Relaxed structures from a DFT study of cyclo[CCHCHCHCH] adsorbed on Ir(211)

They can include metastable forms and reference structures, such as a clean host or a free molecule. Learned potentials proposed many of the starting structures, and made any amorphous part.

A slab (C5H4Ir72), relaxed in rev-vdW-DF2 with the first 36 atoms held:
81
Lattice="10.5678 0 0 -2.1136 10.3543 0 0 0 25" pbc="T T F"
Ir 9.511 0.863 6
Ir 7.397 2.589 6
Ir 5.284 4.314 6
Ir 3.17 6.04 6
Ir 1.057 7.766 6
Ir -1.057 9.492 6
Ir 3.523 0 6.788
Ir 1.409 1.726 6.788
Ir -0.705 3.451 6.788
Ir 7.75 5.177 6.788
Ir 5.636 6.903 6.788
Ir 3.523 8.629 6.788
Ir 5.988 0.863 7.575
Ir 3.875 2.589 7.575
Ir 1.761 4.314 7.575
Ir -0.352 6.04 7.575
Ir 8.102 7.766 7.575
Ir 5.988 9.492 7.575
Ir 0 0 8.363
Ir 8.454 1.726 8.363
Ir 6.341 3.451 8.363
Ir 4.227 5.177 8.363
Ir 2.114 6.903 8.363
Ir 0 8.629 8.363
Ir 2.466 0.863 9.151
Ir 0.352 2.589 9.151
Ir 8.806 4.314 9.151
Ir 6.693 6.04 9.151
Ir 4.579 7.766 9.151
Ir 2.466 9.492 9.151
Ir 7.045 0 9.938
Ir 4.932 1.726 9.938
Ir 2.818 3.451 9.938
Ir 0.705 5.177 9.938
Ir -1.409 6.903 9.938
Ir 7.045 8.629 9.938
Ir 9.5 0.843 10.711
Ir 7.379 2.574 10.738
Ir 5.27 4.297 10.739
Ir 3.16 6.019 10.738
Ir 1.039 7.75 10.711
Ir -1.056 9.493 10.697
Ir 9.848 3.427 11.447
Ir 3.502 8.608 11.447
Ir 1.386 1.701 11.454
Ir 7.723 5.159 11.468
Ir 5.624 6.873 11.468
Ir 1.39 10.327 11.454
Ir -0.35 6.044 12.242
Ir 8.114 7.781 12.238
Ir 5.993 9.494 12.242
Ir 5.986 0.88 12.261
Ir 3.878 2.592 12.251
Ir 1.78 4.315 12.261
Ir 8.462 1.72 13.139
Ir 2.107 6.909 13.139
Ir -0.008 8.62 13.14
Ir 8.448 10.344 13.14
Ir 6.361 3.425 13.229
Ir 4.198 5.192 13.229
Ir 2.428 0.816 13.768
Ir 0.318 2.563 13.781
Ir 8.851 4.294 13.768
Ir 4.551 7.804 13.768
Ir 2.448 9.452 13.781
Ir 6.721 6.074 13.863
Ir 4.809 1.584 14.535
Ir 2.705 3.303 14.536
Ir 0.645 5.121 14.492
Ir 9.137 6.841 14.494
Ir 6.989 8.594 14.494
Ir 4.889 10.284 14.492
C 5.777 4.915 15.178
C 6.205 3.577 15.555
C 4.38 5.064 15.558
H 7.237 3.338 15.818
H 3.937 6.027 15.82
C 5.078 2.876 16.196
C 3.921 3.819 16.197
H 5.257 2.235 17.067
H 3.26 3.863 17.071

A slab (C5H4Ir72), relaxed in rev-vdW-DF2 with the first 36 atoms held:
81
Lattice="10.5678 0 0 -2.1136 10.3543 0 0 0 25" pbc="T T F"
Ir 9.511 0.863 6
Ir 7.397 2.589 6
Ir 5.284 4.314 6
Ir 3.17 6.04 6
Ir 1.057 7.766 6
Ir -1.057 9.492 6
Ir 3.523 0 6.788
Ir 1.409 1.726 6.788
Ir -0.705 3.451 6.788
Ir 7.75 5.177 6.788
Ir 5.636 6.903 6.788
Ir 3.523 8.629 6.788
Ir 5.988 0.863 7.575
Ir 3.875 2.589 7.575
Ir 1.761 4.314 7.575
Ir -0.352 6.04 7.575
Ir 8.102 7.766 7.575
Ir 5.988 9.492 7.575
Ir 0 0 8.363
Ir 8.454 1.726 8.363
Ir 6.341 3.451 8.363
Ir 4.227 5.177 8.363
Ir 2.114 6.903 8.363
Ir 0 8.629 8.363
Ir 2.466 0.863 9.151
Ir 0.352 2.589 9.151
Ir 8.806 4.314 9.151
Ir 6.693 6.04 9.151
Ir 4.579 7.766 9.151
Ir 2.466 9.492 9.151
Ir 7.045 0 9.938
Ir 4.932 1.726 9.938
Ir 2.818 3.451 9.938
Ir 0.705 5.177 9.938
Ir -1.409 6.903 9.938
Ir 7.045 8.629 9.938
Ir 9.5 0.842 10.71
Ir 7.385 2.562 10.715
Ir 5.263 4.295 10.717
Ir 3.151 6.019 10.707
Ir 1.042 7.747 10.718
Ir -1.07 9.473 10.717
Ir 1.4 1.71 11.456
Ir 9.847 3.424 11.452
Ir 7.728 5.146 11.461
Ir 5.615 6.874 11.453
Ir 3.504 8.608 11.455
Ir 1.391 10.337 11.462
Ir 5.998 9.498 12.25
Ir 5.981 0.884 12.299
Ir 3.89 2.585 12.302
Ir 1.782 4.313 12.26
Ir -0.338 6.048 12.258
Ir 8.122 7.771 12.251
Ir 0.011 0.001 13.148
Ir 8.463 1.73 13.138
Ir 6.353 3.454 13.081
Ir 4.226 5.173 13.133
Ir 2.122 6.897 13.127
Ir 0.015 8.629 13.164
Ir 2.432 0.832 13.763
Ir 0.337 2.563 13.769
Ir 8.803 4.31 13.776
Ir 6.7 6.037 13.773
Ir 4.577 7.732 13.77
Ir 2.47 9.472 13.762
Ir 0.642 5.099 14.496
Ir 9.113 6.826 14.502
Ir 6.995 8.555 14.49
Ir 4.944 10.216 14.489
Ir 2.673 3.498 14.601
Ir 5.029 1.62 14.744
H 5.641 4.332 15.91
C 3.863 2.946 16.116
C 5.261 3.354 16.194
C 3.841 1.57 16.617
C 6.058 2.258 16.647
H 2.947 0.96 16.721
H 7.139 2.263 16.776
C 5.177 1.149 16.92
H 5.473 0.178 17.309

A slab (C5H4Ir72), relaxed in rev-vdW-DF2 with the first 36 atoms held:
81
Lattice="10.5678 0 0 -2.1136 10.3543 0 0 0 25" pbc="T T F"
Ir 9.511 0.863 6
Ir 7.397 2.589 6
Ir 5.284 4.314 6
Ir 3.17 6.04 6
Ir 1.057 7.766 6
Ir -1.057 9.492 6
Ir 3.523 0 6.788
Ir 1.409 1.726 6.788
Ir -0.705 3.451 6.788
Ir 7.75 5.177 6.788
Ir 5.636 6.903 6.788
Ir 3.523 8.629 6.788
Ir 5.988 0.863 7.575
Ir 3.875 2.589 7.575
Ir 1.761 4.314 7.575
Ir -0.352 6.04 7.575
Ir 8.102 7.766 7.575
Ir 5.988 9.492 7.575
Ir 0 0 8.363
Ir 8.454 1.726 8.363
Ir 6.341 3.451 8.363
Ir 4.227 5.177 8.363
Ir 2.114 6.903 8.363
Ir 0 8.629 8.363
Ir 2.466 0.863 9.151
Ir 0.352 2.589 9.151
Ir 8.806 4.314 9.151
Ir 6.693 6.04 9.151
Ir 4.579 7.766 9.151
Ir 2.466 9.492 9.151
Ir 7.045 0 9.938
Ir 4.932 1.726 9.938
Ir 2.818 3.451 9.938
Ir 0.705 5.177 9.938
Ir -1.409 6.903 9.938
Ir 7.045 8.629 9.938
Ir 9.495 0.846 10.716
Ir 7.383 2.571 10.718
Ir 5.271 4.298 10.72
Ir 3.155 6.023 10.72
Ir 1.042 7.749 10.715
Ir -1.071 9.476 10.72
Ir 9.843 3.435 11.448
Ir 1.383 1.7 11.46
Ir 7.722 5.157 11.472
Ir 5.617 6.875 11.473
Ir 3.507 8.604 11.455
Ir 1.385 10.329 11.459
Ir 5.999 0.864 12.255
Ir 3.876 2.598 12.254
Ir 1.758 4.328 12.26
Ir -0.356 6.054 12.255
Ir 8.102 7.759 12.276
Ir 6.004 9.492 12.269
Ir 0.001 0 13.14
Ir 8.461 1.734 13.147
Ir 6.339 3.446 13.136
Ir 4.219 5.176 13.137
Ir 2.107 6.912 13.146
Ir -0.004 8.625 13.136
Ir 2.458 0.858 13.78
Ir 0.345 2.581 13.781
Ir 8.815 4.29 13.764
Ir 6.653 6.014 13.841
Ir 4.548 7.774 13.774
Ir 2.452 9.483 13.778
Ir 4.872 1.656 14.5
Ir 2.757 3.382 14.5
Ir 0.65 5.116 14.504
Ir 6.994 8.631 14.548
Ir 4.856 10.318 14.5
Ir 9.158 6.836 14.593
C 6.699 5.934 16.03
C 7.752 6.99 16.018
H 6.981 4.889 16.201
C 7.189 8.151 16.689
C 5.566 6.49 16.768
H 4.647 5.946 16.982
H 7.776 8.967 17.114
C 5.861 7.771 17.168
H 5.207 8.431 17.738

A slab (C5H4Ir72), relaxed in rev-vdW-DF2 with the first 36 atoms held:
81
Lattice="10.5678 0 0 -2.1136 10.3543 0 0 0 25" pbc="T T F"
Ir 9.511 0.863 6
Ir 7.397 2.589 6
Ir 5.284 4.314 6
Ir 3.17 6.04 6
Ir 1.057 7.766 6
Ir -1.057 9.492 6
Ir 3.523 0 6.788
Ir 1.409 1.726 6.788
Ir -0.705 3.451 6.788
Ir 7.75 5.177 6.788
Ir 5.636 6.903 6.788
Ir 3.523 8.629 6.788
Ir 5.988 0.863 7.575
Ir 3.875 2.589 7.575
Ir 1.761 4.314 7.575
Ir -0.352 6.04 7.575
Ir 8.102 7.766 7.575
Ir 5.988 9.492 7.575
Ir 0 0 8.363
Ir 8.454 1.726 8.363
Ir 6.341 3.451 8.363
Ir 4.227 5.177 8.363
Ir 2.114 6.903 8.363
Ir 0 8.629 8.363
Ir 2.466 0.863 9.151
Ir 0.352 2.589 9.151
Ir 8.806 4.314 9.151
Ir 6.693 6.04 9.151
Ir 4.579 7.766 9.151
Ir 2.466 9.492 9.151
Ir 7.045 0 9.938
Ir 4.932 1.726 9.938
Ir 2.818 3.451 9.938
Ir 0.705 5.177 9.938
Ir -1.409 6.903 9.938
Ir 7.045 8.629 9.938
Ir 9.493 0.847 10.711
Ir 7.382 2.571 10.718
Ir 5.268 4.295 10.718
Ir 3.154 6.016 10.708
Ir 1.042 7.741 10.717
Ir -1.081 9.473 10.715
Ir 1.385 1.704 11.452
Ir 9.849 3.439 11.456
Ir 7.736 5.155 11.463
Ir 5.62 6.88 11.455
Ir 3.499 8.601 11.453
Ir 1.382 10.326 11.461
Ir 5.992 9.501 12.25
Ir 5.989 0.882 12.251
Ir 3.879 2.603 12.258
Ir 1.756 4.333 12.26
Ir -0.359 6.054 12.302
Ir 8.124 7.761 12.299
Ir 0.001 0.009 13.139
Ir 8.452 1.735 13.148
Ir 4.219 5.183 13.126
Ir 2.108 6.899 13.134
Ir 0 8.639 13.081
Ir 6.338 3.465 13.164
Ir 2.462 0.857 13.777
Ir 0.329 2.567 13.769
Ir 8.782 4.274 13.763
Ir 6.672 6.039 13.762
Ir 4.546 7.756 13.77
Ir 2.461 9.497 13.774
Ir 4.865 1.663 14.502
Ir 2.752 3.373 14.497
Ir 6.906 8.611 14.489
Ir 4.868 10.289 14.491
Ir 0.779 5.043 14.601
Ir 9.035 6.974 14.745
H 0.996 8.118 15.915
C -0.001 6.096 16.118
C 0.115 7.548 16.199
C 9.223 5.795 16.617
H 8.806 4.796 16.718
C -1.12 8.106 16.652
H -1.334 9.165 16.782
C 8.541 7.018 16.921
H 7.528 7.111 17.306

A slab (C5H4Ir72), relaxed in rev-vdW-DF2 with the first 36 atoms held:
81
Lattice="10.5678 0 0 -2.1136 10.3543 0 0 0 25" pbc="T T F"
Ir 9.511 0.863 6
Ir 7.397 2.589 6
Ir 5.284 4.314 6
Ir 3.17 6.04 6
Ir 1.057 7.766 6
Ir -1.057 9.492 6
Ir 3.523 0 6.788
Ir 1.409 1.726 6.788
Ir -0.705 3.451 6.788
Ir 7.75 5.177 6.788
Ir 5.636 6.903 6.788
Ir 3.523 8.629 6.788
Ir 5.988 0.863 7.575
Ir 3.875 2.589 7.575
Ir 1.761 4.314 7.575
Ir -0.352 6.04 7.575
Ir 8.102 7.766 7.575
Ir 5.988 9.492 7.575
Ir 0 0 8.363
Ir 8.454 1.726 8.363
Ir 6.341 3.451 8.363
Ir 4.227 5.177 8.363
Ir 2.114 6.903 8.363
Ir 0 8.629 8.363
Ir 2.466 0.863 9.151
Ir 0.352 2.589 9.151
Ir 8.806 4.314 9.151
Ir 6.693 6.04 9.151
Ir 4.579 7.766 9.151
Ir 2.466 9.492 9.151
Ir 7.045 0 9.938
Ir 4.932 1.726 9.938
Ir 2.818 3.451 9.938
Ir 0.705 5.177 9.938
Ir -1.409 6.903 9.938
Ir 7.045 8.629 9.938
Ir 9.5 0.849 10.717
Ir 7.384 2.57 10.72
Ir 5.271 4.296 10.717
Ir 3.153 6.019 10.732
Ir 1.042 7.75 10.717
Ir -1.072 9.475 10.719
Ir 5.62 6.885 11.447
Ir 3.508 8.61 11.447
Ir 1.38 1.713 11.487
Ir 9.857 3.421 11.487
Ir 7.739 5.149 11.452
Ir 1.384 10.338 11.452
Ir 5.986 0.873 12.253
Ir 3.863 2.618 12.277
Ir 1.766 4.32 12.278
Ir -0.321 6.034 12.277
Ir 8.113 7.766 12.253
Ir 5.994 9.498 12.251
Ir 8.438 1.723 13.138
Ir 6.334 3.457 13.146
Ir 4.24 5.188 13.14
Ir 2.122 6.917 13.14
Ir 0.007 8.623 13.145
Ir 8.455 10.338 13.138
Ir 2.485 0.815 13.761
Ir 8.755 4.324 13.761
Ir 6.675 6.031 13.773
Ir 4.572 7.757 13.771
Ir 2.46 9.472 13.773
Ir 0.267 2.484 13.924
Ir 4.913 1.633 14.493
Ir 2.812 3.387 14.55
Ir 0.643 5.158 14.549
Ir 9.072 6.866 14.493
Ir 6.984 8.556 14.5
Ir 4.873 10.28 14.5
C 0.627 2.924 15.848
C 2.002 2.732 16.378
C 0.164 4.232 16.377
H 2.396 1.777 16.725
C 2.498 4.05 16.699
H -0.85 4.428 16.725
C 1.356 4.982 16.699
H 3.434 4.267 17.212
H 1.381 5.943 17.211
